Relaxed structures: I4/mcm W2B(001) on I4/mmm Sr4As2O(001)

4 cells of W2B(001) on 5 of Sr4As2O(001), with [100] along [2-10]; the film is strained by −2.4% and −2.4% in the plane and +2.4% along its normal. The learned potential PET-MAD placed the film on the substrate, for up to three pairs of terminations. DFT then relaxed up to 6 Å on each side of the interface, with the rest of the substrate held and the rest of the film rigid, and the same atoms of each slab alone.

The interface (30 As, 40 B, 15 O, 60 Sr and 80 W atoms), relaxed in r2SCAN+rVV10:
225
Lattice="4.8388 9.6777 0 -9.6777 4.8388 0 0 0 48" pbc="T T F"
Sr 0.001 0.007 6.668
Sr -4.838 4.846 6.668
Sr 0.001 4.846 6.668
Sr -4.838 9.684 6.668
Sr 0.001 9.684 6.668
As -2.423 2.415 7.201
As -7.262 7.254 7.201
As -2.423 7.254 7.201
As 2.415 7.254 7.201
As -2.423 12.093 7.201
O -4.839 4.838 9.272
O 0 4.838 9.272
O -4.839 9.676 9.272
O 0 9.676 9.272
O 4.839 9.676 9.272
Sr -4.842 2.42 9.401
Sr -0.003 2.42 9.401
Sr -7.26 4.838 9.398
Sr -2.421 4.838 9.398
Sr 2.418 4.838 9.398
Sr -4.842 7.259 9.401
Sr -0.003 7.259 9.401
Sr -2.421 9.677 9.398
Sr 2.418 9.677 9.398
Sr -4.841 12.098 9.401
As -2.419 2.419 11.657
As -7.258 7.258 11.657
As -2.419 7.258 11.657
As 2.419 7.258 11.657
As -2.419 12.097 11.657
Sr 0 0 12.267
Sr -4.839 4.839 12.267
Sr 0 4.839 12.267
Sr -4.839 9.678 12.267
Sr 0 9.678 12.267
Sr -2.419 2.419 14.769
Sr -7.258 7.258 14.769
Sr -2.419 7.258 14.769
Sr 2.419 7.258 14.769
Sr -2.419 12.097 14.769
As 0 0 15.378
As -4.839 4.839 15.378
As 0 4.839 15.378
As -4.839 9.678 15.378
As 0 9.678 15.378
Sr -4.839 2.419 17.593
O -2.419 2.419 17.593
Sr 0 2.419 17.593
Sr -7.258 4.839 17.593
Sr -2.419 4.839 17.593
Sr 2.419 4.839 17.593
O -7.258 7.258 17.593
Sr -4.839 7.258 17.593
O -2.419 7.258 17.593
Sr 0 7.258 17.593
O 2.419 7.258 17.593
Sr -2.419 9.678 17.593
Sr 2.419 9.678 17.593
Sr -4.839 12.097 17.593
O -2.419 12.097 17.593
As 0 0 19.808
As -4.839 4.839 19.808
As 0 4.839 19.808
As -4.839 9.678 19.808
As 0 9.678 19.808
Sr -2.419 2.419 20.418
Sr -7.258 7.258 20.418
Sr -2.419 7.258 20.418
Sr 2.419 7.258 20.418
Sr -2.419 12.097 20.418
Sr 0 0 22.92
Sr -4.839 4.839 22.92
Sr 0 4.839 22.92
Sr -4.839 9.678 22.92
Sr 0 9.678 22.92
As -2.419 2.419 23.529
As -7.258 7.258 23.529
As -2.419 7.258 23.529
As 2.419 7.258 23.529
As -2.419 12.097 23.529
O -0.005 0.014 25.588
Sr -2.422 4.776 25.648
O -4.83 4.875 25.585
O -0.021 4.87 25.581
O -4.825 9.683 25.593
O -0.018 9.679 25.588
Sr -4.848 2.438 25.669
Sr 0.011 2.431 25.736
Sr -7.266 4.847 25.735
Sr 2.413 4.854 25.669
Sr -4.913 7.275 25.679
Sr 0.067 7.278 25.68
Sr 2.419 9.71 25.74
Sr -2.425 9.755 25.712
Sr -4.852 12.118 25.735
As -2.448 2.534 27.968
As -7.21 7.323 27.965
As 2.326 7.272 27.989
As -2.392 12.075 27.987
Sr -4.918 4.737 28.442
Sr 0.132 4.784 28.444
Sr 0.002 0.024 28.457
Sr -5.034 9.796 28.452
Sr 0.087 9.903 28.455
As -2.461 7.417 29.216
W 2.349 6.711 30.928
W -3.145 2.607 30.984
W -7.276 8.099 31.009
W -1.76 12.229 30.954
W -2.367 5.446 31.135
W -4.443 7.329 31.137
W -0.484 7.515 31.139
W -2.552 9.403 31.14
W -0.034 2.104 31.307
W -7.778 4.992 31.306
W 2.857 9.853 31.317
W -4.896 12.741 31.315
W -4.955 4.6 31.387
W 0.354 4.931 31.384
W -5.285 9.924 31.391
W 0.038 10.238 31.389
B -1.357 3.707 32.217
B -6.179 6.314 32.21
B 1.262 8.519 32.214
B -3.563 11.146 32.205
B -2.462 7.426 32.329
B -4.884 2.584 32.467
B 2.372 5.017 32.469
B -0.044 0.167 32.568
W -1.253 1.84 33.617
W -3.232 3.76 33.583
W -6.078 4.241 33.648
W -1.31 5.769 33.558
W -8.053 6.214 33.615
W -4.123 6.275 33.555
W 1.203 6.659 33.581
W -6.133 8.196 33.581
W -0.803 8.583 33.556
W 3.121 8.639 33.622
W -3.618 9.089 33.553
W -1.695 11.096 33.579
W -3.678 13.014 33.619
W 0.721 3.814 33.651
W 1.147 10.618 33.656
W -5.655 11.039 33.653
B -0.046 0.17 34.736
B 2.371 5.007 34.75
B -2.464 7.43 34.729
B -4.886 2.591 34.751
B -1.256 3.817 34.934
B -6.078 6.22 34.93
B 1.145 8.639 34.935
B -3.675 11.04 34.932
W -0.066 2.135 36.046
W -2.915 2.608 36.037
W -7.76 5.03 36.047
W -2.453 5.474 36.026
W 2.355 6.979 36.035
W -4.422 7.416 36.024
W -0.51 7.442 36.026
W -7.287 7.879 36.037
W -2.479 9.385 36.025
W 2.829 9.83 36.048
W -2.016 12.251 36.035
W -4.866 12.724 36.049
W -4.888 4.558 36.05
W 0.406 5.007 36.052
W -5.339 9.85 36.051
W -0.045 10.303 36.053
B -1.256 3.8 37.073
B -6.095 6.22 37.073
B 1.163 8.639 37.073
B -3.676 11.059 37.073
B -0.046 0.173 37.381
B -4.885 2.592 37.381
B 2.374 5.011 37.381
B -2.465 7.431 37.381
W -1.23 1.835 38.473
W -3.22 3.776 38.471
W 0.711 3.83 38.474
W -6.068 4.255 38.473
W -1.284 5.766 38.474
W -8.059 6.195 38.471
W -4.128 6.249 38.474
W 1.19 6.674 38.473
W -6.123 8.186 38.474
W -0.801 8.614 38.471
W 3.13 8.668 38.474
W -3.649 9.094 38.473
W 1.136 10.605 38.474
W -5.64 11.034 38.471
W -1.708 11.088 38.474
W -3.703 13.024 38.474
B -0.045 0.172 39.623
B -4.884 2.591 39.623
B 2.374 5.011 39.623
B -2.464 7.43 39.623
B -1.254 3.8 39.737
B -6.093 6.219 39.737
B 1.165 8.639 39.737
B -3.674 11.058 39.737
W -0.078 2.172 40.885
W -2.885 2.625 40.885
W -4.917 4.592 40.885
W -7.723 5.045 40.885
W 0.377 4.977 40.886
W -2.43 5.434 40.887
W 2.341 7.011 40.885
W -4.462 7.397 40.886
W -0.465 7.464 40.885
W -7.269 7.853 40.887
W -2.497 9.431 40.885
W 2.797 9.816 40.886
W -5.304 9.884 40.885
W -0.011 10.273 40.887
W -2.042 12.236 40.886
W -4.849 12.692 40.887
B -0.044 0.174 41.662
B -4.883 2.594 41.662
B -1.255 3.799 41.66
B 2.375 5.013 41.662
B -6.094 6.219 41.66
B -2.464 7.433 41.662
B 1.165 8.638 41.66
B -3.674 11.058 41.66

The strained slab of I4/mcm W2B(001) alone (40 B and 80 W atoms), relaxed in r2SCAN+rVV10:
120
Lattice="4.8388 9.6777 0 -9.6777 4.8388 0 0 0 24" pbc="T T F"
W -0.18 2.549 6.795
W -3.097 3.064 6.795
W -5.019 4.968 6.795
W -7.935 5.483 6.795
W 0.333 5.465 6.795
W -2.582 5.98 6.795
W 2.239 7.388 6.795
W -4.505 7.885 6.795
W -0.677 7.903 6.795
W -7.42 8.399 6.795
W -2.6 9.807 6.795
W -5.516 10.322 6.795
W 2.753 10.304 6.795
W -0.162 10.819 6.795
W -2.086 12.723 6.795
W -5.001 13.238 6.795
B -1.381 4.264 7.723
B -6.22 6.684 7.723
B 1.038 9.103 7.723
B -3.801 11.523 7.723
B -0.172 0.635 8.061
B -5.011 3.055 8.061
B 2.248 5.474 8.061
B -2.591 7.894 8.061
W -3.336 4.239 9.15
W -8.175 6.658 9.15
W -0.916 9.078 9.15
W -5.755 11.497 9.15
W -1.355 2.31 9.15
W 0.573 4.29 9.15
W -6.194 4.729 9.15
W -1.407 6.219 9.15
W -4.266 6.71 9.15
W 1.064 7.149 9.15
W -6.246 8.639 9.15
W 2.993 9.129 9.15
W -3.775 9.568 9.15
W 1.012 11.058 9.15
W -1.846 11.549 9.15
W -3.826 13.477 9.15
B -0.172 0.635 10.266
B -5.01 3.055 10.266
B 2.248 5.474 10.266
B -2.591 7.894 10.266
B -1.381 4.265 10.498
B -6.22 6.684 10.498
B 1.038 9.104 10.498
B -3.801 11.523 10.498
W -0.184 2.597 11.588
W -3.049 3.068 11.588
W -5.023 5.017 11.588
W -7.888 5.487 11.588
W 0.286 5.461 11.589
W -2.578 5.933 11.588
W 2.235 7.436 11.588
W -4.552 7.881 11.589
W -0.63 7.906 11.588
W -7.416 8.352 11.588
W -2.604 9.856 11.588
W -5.468 10.326 11.588
W 2.706 10.3 11.589
W -0.158 10.772 11.588
W -2.133 12.719 11.589
W -4.997 13.191 11.588
B -1.381 4.264 12.615
B -6.22 6.684 12.615
B 1.038 9.103 12.615
B -3.801 11.522 12.615
B -0.171 0.636 12.923
B -5.01 3.056 12.923
B 2.248 5.475 12.923
B -2.59 7.895 12.923
W -1.355 2.299 14.015
W -3.346 4.239 14.014
W 0.586 4.293 14.016
W -6.194 4.719 14.015
W -1.409 6.23 14.016
W -8.185 6.659 14.014
W -4.253 6.713 14.016
W 1.065 7.138 14.015
W -6.248 8.649 14.016
W -0.926 9.078 14.014
W 3.005 9.132 14.016
W -3.774 9.557 14.015
W 1.01 11.069 14.016
W -5.765 11.498 14.014
W -1.834 11.552 14.016
W -3.828 13.488 14.016
B -0.17 0.636 15.166
B -5.009 3.055 15.166
B 2.249 5.475 15.166
B -2.59 7.894 15.166
B -1.38 4.264 15.279
B -6.218 6.683 15.279
B 1.04 9.103 15.279
B -3.799 11.522 15.279
W -0.203 2.636 16.427
W -3.01 3.089 16.428
W -5.042 5.056 16.427
W 0.252 5.441 16.428
W -7.849 5.509 16.428
W -2.555 5.897 16.429
W 2.216 7.475 16.427
W -4.587 7.861 16.428
W -0.59 7.928 16.428
W -7.394 8.317 16.429
W -2.623 9.894 16.427
W -5.429 10.348 16.428
W 2.672 10.28 16.428
W -0.136 10.736 16.429
W -2.167 12.7 16.428
W -4.974 13.156 16.429
B -0.17 0.638 17.204
B -5.008 3.058 17.204
B -1.38 4.263 17.203
B 2.25 5.477 17.204
B -6.219 6.683 17.203
B -2.589 7.896 17.204
B 1.04 9.102 17.203
B -3.799 11.521 17.203

The interface (30 As, 40 B, 15 O, 60 Sr and 80 W atoms), relaxed in r2SCAN+rVV10:
225
Lattice="4.8388 9.6777 0 -9.6777 4.8388 0 0 0 50.4" pbc="T T F"
Sr 0.001 0.007 7.694
Sr -4.838 4.846 7.694
Sr 0.001 4.846 7.694
Sr -4.838 9.684 7.694
Sr 0.001 9.684 7.694
As -2.423 2.415 8.227
As -7.262 7.254 8.227
As -2.423 7.254 8.227
As 2.415 7.254 8.227
As -2.423 12.093 8.227
O -4.839 4.838 10.298
O 0 4.838 10.298
O -4.839 9.676 10.298
O 0 9.676 10.298
O 4.839 9.676 10.298
Sr -4.842 2.42 10.427
Sr -0.003 2.42 10.427
Sr -7.26 4.838 10.424
Sr -2.421 4.838 10.424
Sr 2.418 4.838 10.424
Sr -4.842 7.259 10.427
Sr -0.003 7.259 10.427
Sr -2.421 9.677 10.424
Sr 2.418 9.677 10.424
Sr -4.841 12.098 10.427
As -2.419 2.419 12.683
As -7.258 7.258 12.683
As -2.419 7.258 12.683
As 2.419 7.258 12.683
As -2.419 12.097 12.683
Sr 0 0 13.293
Sr -4.839 4.839 13.293
Sr 0 4.839 13.293
Sr -4.839 9.678 13.293
Sr 0 9.678 13.293
Sr -2.419 2.419 15.795
Sr -7.258 7.258 15.795
Sr -2.419 7.258 15.795
Sr 2.419 7.258 15.795
Sr -2.419 12.097 15.795
As 0 0 16.404
As -4.839 4.839 16.404
As 0 4.839 16.404
As -4.839 9.678 16.404
As 0 9.678 16.404
Sr -4.839 2.419 18.619
O -2.419 2.419 18.619
Sr 0 2.419 18.619
Sr -7.258 4.839 18.619
Sr -2.419 4.839 18.619
Sr 2.419 4.839 18.619
O -7.258 7.258 18.619
Sr -4.839 7.258 18.619
O -2.419 7.258 18.619
Sr 0 7.258 18.619
O 2.419 7.258 18.619
Sr -2.419 9.678 18.619
Sr 2.419 9.678 18.619
Sr -4.839 12.097 18.619
O -2.419 12.097 18.619
As 0 0 20.834
As -4.839 4.839 20.834
As 0 4.839 20.834
As -4.839 9.678 20.834
As 0 9.678 20.834
Sr -2.419 2.419 21.444
Sr -7.258 7.258 21.444
Sr -2.419 7.258 21.444
Sr 2.419 7.258 21.444
Sr -2.419 12.097 21.444
Sr 0 0 23.946
Sr -4.839 4.839 23.946
Sr 0 4.839 23.946
Sr -4.839 9.678 23.946
Sr 0 9.678 23.946
As -2.419 2.419 24.555
As -7.258 7.258 24.555
As -2.419 7.258 24.555
As 2.419 7.258 24.555
As -2.419 12.097 24.555
O 0.019 4.817 26.626
O -9.66 4.862 26.632
O -4.865 4.86 26.628
O -4.864 9.655 26.623
O -0.005 9.677 26.635
Sr -0.089 2.416 26.687
Sr -7.258 4.75 26.682
Sr -2.422 4.839 26.67
Sr 2.413 4.925 26.685
Sr -4.755 7.261 26.682
Sr -4.844 12.098 26.671
Sr -0.002 7.261 26.78
Sr -2.421 9.68 26.765
Sr 2.411 9.676 26.793
Sr 0.001 12.093 26.779
As -2.41 2.491 28.935
As -2.444 7.191 28.926
As 2.483 7.239 28.939
As -2.491 12.107 28.922
Sr -4.643 4.798 29.521
Sr -0.214 4.876 29.522
Sr -4.804 9.883 29.519
Sr -4.872 14.312 29.524
Sr -0.06 9.675 29.55
As -7.285 7.253 30.429
B -1.288 1.257 31.64
B -6.127 3.574 31.64
B 1.235 6.095 31.645
B -3.605 8.412 31.644
W -2.39 3.075 32.149
W 3.054 7.198 32.144
W -2.5 6.597 32.152
W -3.101 12.146 32.158
W 0.446 2.383 32.341
W -7.255 5.306 32.34
W -5.339 7.285 32.339
W -7.317 9.199 32.34
W -4.499 4.76 32.536
W -0.395 4.91 32.537
W 0.035 7.721 32.479
W -1.981 9.612 32.481
W 1.925 9.735 32.477
W -4.793 10.04 32.537
W -0.087 11.627 32.479
W -4.942 14.145 32.536
B -1.312 1.341 33.472
B -6.21 3.551 33.475
B 1.32 6.119 33.473
B -3.583 8.327 33.474
B -2.447 4.834 33.635
B -4.868 12.092 33.634
B -7.286 7.253 33.693
B -0.028 9.673 33.776
W -1.27 3.191 34.792
W -4.11 3.645 34.817
W 1.228 4.103 34.779
W -6.123 5.565 34.778
W -0.786 6.024 34.818
W -8.975 6.09 34.778
W -3.625 6.477 34.793
W 1.178 7.995 34.821
W -5.598 8.417 34.778
W -1.706 8.467 34.822
W 3.621 8.915 34.817
W -3.678 10.43 34.818
W -6.51 10.915 34.793
W 1.649 10.879 34.82
W -1.234 11.35 34.821
W -3.224 13.27 34.792
B -2.448 4.834 35.91
B -7.287 7.254 35.867
B -0.028 9.674 35.883
B -4.867 12.093 35.91
B -1.23 1.205 36.167
B -6.078 3.632 36.167
B 1.182 6.035 36.167
B -3.666 8.462 36.167
W 0.453 2.408 37.239
W -2.442 2.897 37.238
W -4.386 4.827 37.239
W -0.51 4.839 37.237
W -7.281 5.316 37.238
W -2.453 6.772 37.241
W 2.872 7.247 37.239
W -5.349 7.258 37.237
W -0.023 7.735 37.238
W -7.292 9.192 37.241
W -1.967 9.666 37.239
W 1.909 9.678 37.237
W -4.862 10.155 37.238
W -0.033 11.611 37.241
W -2.929 12.097 37.237
W -4.872 14.031 37.241
B -1.238 1.202 38.249
B -6.077 3.622 38.249
B 1.181 6.041 38.249
B -3.657 8.461 38.249
B -2.447 4.831 38.628
B -7.286 7.251 38.628
B -0.028 9.67 38.628
B -4.866 12.09 38.628
W -1.263 3.15 39.676
W -4.128 3.648 39.675
W 1.206 4.093 39.674
W -6.102 5.57 39.676
W -0.766 6.018 39.673
W -8.966 6.067 39.675
W -3.633 6.513 39.674
W 1.156 7.989 39.676
W -5.605 8.437 39.673
W -1.708 8.487 39.675
W 3.625 8.932 39.674
W -3.683 10.409 39.676
W -6.547 10.906 39.675
W 1.653 10.857 39.673
W -1.214 11.352 39.674
W -3.186 13.276 39.673
B -2.445 4.831 40.725
B -7.284 7.251 40.725
B -0.026 9.67 40.725
B -4.865 12.09 40.725
B -1.238 1.201 41.008
B -6.077 3.62 41.008
B 1.182 6.04 41.008
B -3.657 8.459 41.008
W 0.455 2.354 42.075
W -2.388 2.893 42.078
W -4.384 4.773 42.075
W -0.506 4.887 42.075
W -7.227 5.313 42.078
W -2.503 6.771 42.074
W 2.874 7.193 42.075
W -5.345 7.306 42.075
W 0.031 7.732 42.078
W -7.342 9.191 42.074
W -1.965 9.612 42.075
W 1.913 9.726 42.075
W -4.808 10.151 42.078
W -0.084 11.61 42.074
W -2.926 12.145 42.075
W -4.923 14.029 42.074
B -1.241 1.2 42.856
B -6.08 3.62 42.856
B 1.179 6.039 42.856
B -3.66 8.459 42.856

The strained slab of I4/mcm W2B(001) alone (40 B and 80 W atoms), relaxed in r2SCAN+rVV10:
120
Lattice="4.8388 9.6777 0 -9.6777 4.8388 0 0 0 25.6" pbc="T T F"
B -1.256 1.205 7.191
B -6.095 3.624 7.191
B 1.163 6.043 7.191
B -3.676 8.463 7.191
W 0.437 2.373 7.972
W -2.424 2.898 7.972
W -4.402 4.792 7.972
W -0.53 4.875 7.972
W -7.263 5.317 7.972
W -2.508 6.769 7.972
W 2.857 7.211 7.972
W -5.369 7.295 7.972
W -0.005 7.737 7.972
W -7.346 9.189 7.972
W -1.982 9.631 7.972
W 1.889 9.714 7.972
W -4.843 10.156 7.972
W -0.088 11.609 7.972
W -2.949 12.134 7.972
W -4.927 14.028 7.972
B -1.256 1.205 9.057
B -6.095 3.624 9.058
B 1.163 6.043 9.058
B -3.675 8.463 9.057
B -2.466 4.834 9.301
B -7.305 7.253 9.301
B -0.047 9.673 9.301
B -4.885 12.092 9.301
W -1.283 3.155 10.359
W -4.145 3.651 10.36
W 1.19 4.094 10.36
W -6.122 5.574 10.359
W -0.787 6.017 10.36
W -8.984 6.071 10.36
W -3.648 6.513 10.36
W 1.136 7.994 10.359
W -5.626 8.436 10.359
W -1.726 8.49 10.36
W 3.61 8.932 10.36
W -3.703 10.413 10.359
W -6.564 10.91 10.36
W 1.632 10.856 10.359
W -1.229 11.352 10.36
W -3.206 13.275 10.36
B -2.466 4.835 11.447
B -7.305 7.254 11.447
B -0.047 9.673 11.447
B -4.886 12.093 11.446
B -1.256 1.205 11.74
B -6.095 3.624 11.74
B 1.163 6.043 11.74
B -3.676 8.463 11.74
W 0.435 2.408 12.801
W -2.46 2.897 12.8
W -4.404 4.828 12.801
W -0.528 4.839 12.799
W -7.299 5.316 12.8
W -2.471 6.773 12.803
W 2.854 7.247 12.801
W -5.367 7.259 12.799
W -0.041 7.736 12.8
W -7.31 9.192 12.803
W -1.985 9.666 12.801
W 1.891 9.678 12.799
W -4.88 10.155 12.8
W -0.051 11.611 12.803
W -2.948 12.097 12.799
W -4.89 14.031 12.803
B -1.256 1.203 13.81
B -6.095 3.622 13.81
B 1.163 6.041 13.81
B -3.675 8.461 13.81
B -2.465 4.832 14.19
B -7.304 7.251 14.19
B -0.046 9.671 14.19
B -4.885 12.09 14.19
W -1.281 3.151 15.238
W -4.146 3.648 15.236
W 1.187 4.094 15.236
W -6.12 5.57 15.238
W -0.785 6.018 15.235
W -8.985 6.067 15.236
W -3.651 6.513 15.236
W 1.138 7.989 15.238
W -5.623 8.437 15.235
W -1.726 8.487 15.236
W 3.607 8.932 15.236
W -3.701 10.409 15.238
W -6.565 10.906 15.236
W 1.635 10.857 15.235
W -1.232 11.352 15.236
W -3.204 13.276 15.235
B -2.463 4.832 16.287
B -7.302 7.251 16.287
B -0.044 9.671 16.287
B -4.883 12.09 16.287
B -1.256 1.201 16.57
B -6.095 3.621 16.57
B 1.164 6.04 16.57
B -3.675 8.459 16.57
W 0.436 2.354 17.636
W -2.407 2.893 17.64
W -4.402 4.774 17.636
W -0.524 4.887 17.637
W -7.245 5.313 17.64
W -2.521 6.771 17.636
W 2.856 7.193 17.636
W -5.363 7.307 17.637
W 0.013 7.732 17.64
W -7.36 9.191 17.636
W -1.983 9.612 17.636
W 1.895 9.726 17.637
W -4.826 10.152 17.64
W -0.102 11.61 17.636
W -2.944 12.146 17.637
W -4.941 14.03 17.636
B -1.259 1.201 18.418
B -6.098 3.62 18.418
B 1.161 6.039 18.418
B -3.678 8.459 18.418

The interface (30 As, 40 B, 15 O, 60 Sr and 80 W atoms), relaxed in r2SCAN+rVV10:
225
Lattice="4.8388 9.6777 0 -9.6777 4.8388 0 0 0 48" pbc="T T F"
Sr 0.001 0.007 6.732
Sr -4.838 4.846 6.732
Sr 0.001 4.846 6.732
Sr -4.838 9.684 6.732
Sr 0.001 9.684 6.732
As -2.423 2.415 7.265
As -7.262 7.254 7.265
As -2.423 7.254 7.265
As 2.415 7.254 7.265
As -2.423 12.093 7.265
O -4.839 4.838 9.336
O 0 4.838 9.336
O -4.839 9.676 9.336
O 0 9.676 9.336
O 4.839 9.676 9.336
Sr -4.842 2.42 9.465
Sr -0.003 2.42 9.465
Sr -7.26 4.838 9.462
Sr -2.421 4.838 9.462
Sr 2.418 4.838 9.462
Sr -4.842 7.259 9.465
Sr -0.003 7.259 9.465
Sr -2.421 9.677 9.462
Sr 2.418 9.677 9.462
Sr -4.841 12.098 9.465
As -2.419 2.419 11.721
As -7.258 7.258 11.721
As -2.419 7.258 11.721
As 2.419 7.258 11.721
As -2.419 12.097 11.721
Sr 0 0 12.331
Sr -4.839 4.839 12.331
Sr 0 4.839 12.331
Sr -4.839 9.678 12.331
Sr 0 9.678 12.331
Sr -2.419 2.419 14.833
Sr -7.258 7.258 14.833
Sr -2.419 7.258 14.833
Sr 2.419 7.258 14.833
Sr -2.419 12.097 14.833
As 0 0 15.442
As -4.839 4.839 15.442
As 0 4.839 15.442
As -4.839 9.678 15.442
As 0 9.678 15.442
Sr -4.839 2.419 17.657
O -2.419 2.419 17.657
Sr 0 2.419 17.657
Sr -7.258 4.839 17.657
Sr -2.419 4.839 17.657
Sr 2.419 4.839 17.657
O -7.258 7.258 17.657
Sr -4.839 7.258 17.657
O -2.419 7.258 17.657
Sr 0 7.258 17.657
O 2.419 7.258 17.657
Sr -2.419 9.678 17.657
Sr 2.419 9.678 17.657
Sr -4.839 12.097 17.657
O -2.419 12.097 17.657
As 0 0 19.872
As -4.839 4.839 19.872
As 0 4.839 19.872
As -4.839 9.678 19.872
As 0 9.678 19.872
Sr -2.419 2.419 20.482
Sr -7.258 7.258 20.482
Sr -2.419 7.258 20.482
Sr 2.419 7.258 20.482
Sr -2.419 12.097 20.482
Sr 0 0 22.984
Sr -4.839 4.839 22.984
Sr 0 4.839 22.984
Sr -4.839 9.678 22.984
Sr 0 9.678 22.984
As -2.419 2.419 23.593
As -7.258 7.258 23.593
As -2.419 7.258 23.593
As 2.419 7.258 23.593
As -2.419 12.097 23.593
O -0.004 0.013 25.699
Sr -7.263 4.839 25.745
O -4.842 4.821 25.702
O -0.017 4.838 25.714
Sr -0.002 7.258 25.744
O -4.84 9.675 25.737
O 0.013 9.677 25.686
Sr 0.01 2.428 25.794
Sr 2.406 4.831 25.784
Sr -2.433 4.852 25.796
Sr -4.838 7.242 25.789
Sr -2.406 9.678 25.78
Sr 2.426 9.662 25.784
Sr -4.845 12.108 25.778
Sr -0.018 12.085 25.784
As -7.246 7.235 27.986
As 2.402 7.237 27.977
As -2.4 7.28 27.984
As -2.449 12.11 27.975
As -2.433 2.413 28.092
Sr -4.823 9.68 28.419
Sr -4.987 4.738 28.583
Sr -9.567 4.906 28.583
Sr -0.069 4.975 28.575
Sr 0.09 9.553 28.591
B -2.478 2.393 30.261
B -7.316 4.814 30.821
B -0.058 7.235 30.82
B 1.111 3.621 30.861
B -3.707 5.984 30.863
B 3.587 8.482 30.851
B -1.23 10.843 30.854
B -4.899 9.653 31.018
W -2.065 7.168 31.548
W -4.382 2.319 31.609
W -0.576 2.467 31.608
W -2.552 4.296 31.607
W -7.382 6.819 31.555
W 1.946 7.299 31.556
W 2.435 10.168 31.61
W -2.413 12.485 31.55
W -9.315 4.791 31.729
W -5.321 4.834 31.732
W -0.039 5.236 31.729
W -4.884 7.622 31.685
W -0.082 9.23 31.731
W -6.929 9.638 31.686
W -2.867 9.668 31.688
W -4.914 11.684 31.687
B 1.138 3.572 32.799
B -3.656 6.012 32.798
B 3.538 8.454 32.803
B -1.258 10.894 32.801
B -7.319 4.813 32.874
B -0.06 7.233 32.873
B -4.899 9.652 32.896
B -2.479 2.395 33.041
W -1.299 0.714 34.066
W -6.152 3.149 34.052
W -0.798 3.575 34.065
W -3.659 4.075 34.066
W 1.117 5.598 34.058
W -5.683 5.992 34.058
W -1.725 6.068 34.052
W -8.483 6.479 34.053
W -3.734 7.991 34.057
W 1.605 8.399 34.053
W -6.56 8.488 34.058
W -1.237 8.867 34.058
W -3.238 10.818 34.058
W 0.679 10.892 34.066
W -6.064 11.313 34.059
W -4.113 13.315 34.058
B -2.479 2.395 35.124
B -7.318 4.814 35.184
B -0.06 7.233 35.184
B -4.899 9.652 35.18
B 1.155 3.613 35.427
B -3.699 6.028 35.427
B 3.579 8.437 35.425
B -1.275 10.852 35.426
W -4.417 2.387 36.491
W -0.541 2.399 36.489
W -2.484 4.332 36.493
W -9.256 4.807 36.491
W -5.38 4.818 36.489
W -0.054 5.295 36.49
W -7.323 6.752 36.493
W -1.998 7.226 36.491
W 1.878 7.238 36.489
W -4.893 7.715 36.49
W -0.064 9.171 36.493
W -6.837 9.646 36.491
W -2.961 9.657 36.489
W 2.365 10.134 36.49
W -4.903 11.591 36.493
W -2.474 12.554 36.49
B 1.151 3.602 37.516
B -3.688 6.021 37.516
B 3.57 8.44 37.516
B -1.268 10.86 37.516
B -2.479 2.391 37.896
B -7.318 4.81 37.896
B -0.06 7.23 37.896
B -4.898 9.649 37.896
W -1.287 0.699 38.921
W -6.126 3.118 38.921
W -0.786 3.585 38.915
W -3.671 4.085 38.918
W 1.132 5.538 38.921
W -5.625 6.004 38.915
W -1.752 6.039 38.92
W -8.51 6.505 38.918
W -3.707 7.957 38.921
W 1.633 8.424 38.915
W -6.591 8.459 38.92
W -1.252 8.924 38.918
W -3.205 10.843 38.915
W 0.667 10.878 38.92
W -6.091 11.344 38.918
W -4.172 13.297 38.92
B -2.479 2.392 39.942
B -7.317 4.811 39.942
B -0.059 7.231 39.942
B -4.898 9.65 39.942
B 1.147 3.6 40.382
B -3.691 6.019 40.382
B 3.567 8.438 40.382
B -1.272 10.858 40.382
W -4.363 2.38 41.281
W -0.592 2.4 41.274
W -2.49 4.273 41.281
W -9.201 4.799 41.281
W -5.43 4.819 41.274
W -0.052 5.347 41.28
W -7.329 6.692 41.281
W -1.943 7.218 41.281
W 1.828 7.239 41.274
W -4.89 7.766 41.28
W -0.07 9.112 41.281
W -6.782 9.638 41.281
W -3.011 9.658 41.274
W 2.368 10.185 41.28
W -4.909 11.531 41.281
W -2.471 12.605 41.28
